Relaxed structures: P4/mmm TlAlF4(001) on Fm-3m NdN(100)

2 cells of TlAlF4(001) on 2 of NdN(100), with [1-10] along [001]; the film is strained by +0.4% and +0.4% in the plane and −0.1% along its normal. The learned potential PET-MAD placed the film on the substrate, for up to three pairs of terminations. DFT then relaxed up to 6 Å on each side of the interface, with the rest of the substrate held and the rest of the film rigid, and the same atoms of each slab alone.

The interface (6 Al, 24 F, 18 N, 18 Nd and 6 Tl atoms), relaxed in r2SCAN+rVV10:
72
Lattice="3.6376 3.6376 0 -3.6376 3.6376 0 0 0 53.76" pbc="T T F"
Nd 0.001 0.001 6.51
Nd 0.001 3.639 6.51
N -1.821 5.45 6.628
N 1.816 5.45 6.628
N -0.002 0.002 9.004
N -0.002 3.64 9.004
Nd -1.817 1.819 9.106
Nd -1.817 5.456 9.106
Nd 0 0 11.767
N -1.819 1.819 11.767
N 1.819 1.819 11.767
Nd 0 3.638 11.767
N 0 0 14.339
Nd -1.819 1.819 14.339
Nd 1.819 1.819 14.339
N 0 3.638 14.339
Nd 0 0 16.911
N -1.819 1.819 16.911
N 1.819 1.819 16.911
Nd 0 3.638 16.911
N 0 0 19.483
Nd -1.819 1.819 19.483
Nd 1.819 1.819 19.483
N 0 3.638 19.483
Nd 0 0 22.055
N -1.819 1.819 22.055
N 1.819 1.819 22.055
Nd 0 3.638 22.055
Nd 1.815 1.821 24.646
Nd 1.807 5.46 24.628
N -3.634 3.637 24.686
N 0.003 3.641 24.69
N -1.702 1.806 27.045
N -1.744 5.45 27.039
Nd -0.029 3.63 27.16
Nd 3.604 3.659 27.159
Tl 1.503 5.521 29.652
F -0.247 3.543 30.262
F 3.352 3.862 30.264
F -0.47 5.524 31.909
F -2.109 3.536 32.05
Al -0.289 3.704 32.041
Al 3.348 3.705 32.042
F 1.529 3.878 32.078
F -0.129 1.886 32.2
F 3.351 3.582 33.805
F -0.31 3.827 33.804
Tl 1.534 1.887 35.163
Tl 1.534 5.525 35.163
F -0.285 3.706 36.521
F 3.353 3.706 36.521
F -0.285 1.887 38.291
F -2.104 3.706 38.291
Al -0.285 3.706 38.291
F 1.534 3.706 38.291
Al 3.353 3.706 38.291
F -0.285 5.525 38.291
F -0.285 3.706 40.061
F 3.353 3.706 40.061
Tl 1.534 1.887 41.419
Tl 1.534 5.525 41.419
F -0.286 3.71 42.78
F 3.364 3.71 42.783
F -0.551 1.888 44.531
F 1.539 3.409 44.537
Al -0.281 3.707 44.545
Al 3.358 3.707 44.547
F -0.011 5.527 44.529
F -2.1 4 44.551
F -0.278 3.708 46.307
F 3.349 3.709 46.308
Tl 1.528 1.883 47.182

The strained slab of P4/mmm TlAlF4(001) alone (6 Al, 24 F and 6 Tl atoms), relaxed in r2SCAN+rVV10:
36
Lattice="3.6376 3.6376 0 -3.6376 3.6376 0 0 0 32" pbc="T T F"
Tl 1.57 5.54 7.151
F 3.363 3.657 7.991
F -0.28 3.781 7.991
F -0.003 1.901 9.695
Al -0.269 3.721 9.748
Al 3.369 3.718 9.748
F 1.55 4.022 9.745
F -2.088 3.417 9.751
F -0.541 5.538 9.838
F -0.256 3.662 11.511
F 3.376 3.778 11.511
Tl 1.555 1.898 12.87
Tl 1.555 5.536 12.87
F -0.264 3.717 14.228
F 3.374 3.717 14.228
F -0.264 1.898 15.998
F -2.083 3.717 15.998
Al -0.264 3.717 15.998
F 1.555 3.717 15.998
Al 3.374 3.717 15.998
F -0.264 5.536 15.998
F -0.264 3.717 17.768
F 3.374 3.717 17.768
Tl 1.555 1.898 19.126
Tl 1.555 5.536 19.126
F -0.265 3.72 20.488
F 3.385 3.721 20.49
F -0.53 1.899 22.238
F 1.56 3.419 22.244
F 0.01 5.537 22.236
Al -0.26 3.718 22.252
Al 3.378 3.718 22.254
F -2.079 4.01 22.258
F -0.257 3.719 24.014
F 3.37 3.72 24.015
Tl 1.549 1.893 24.889
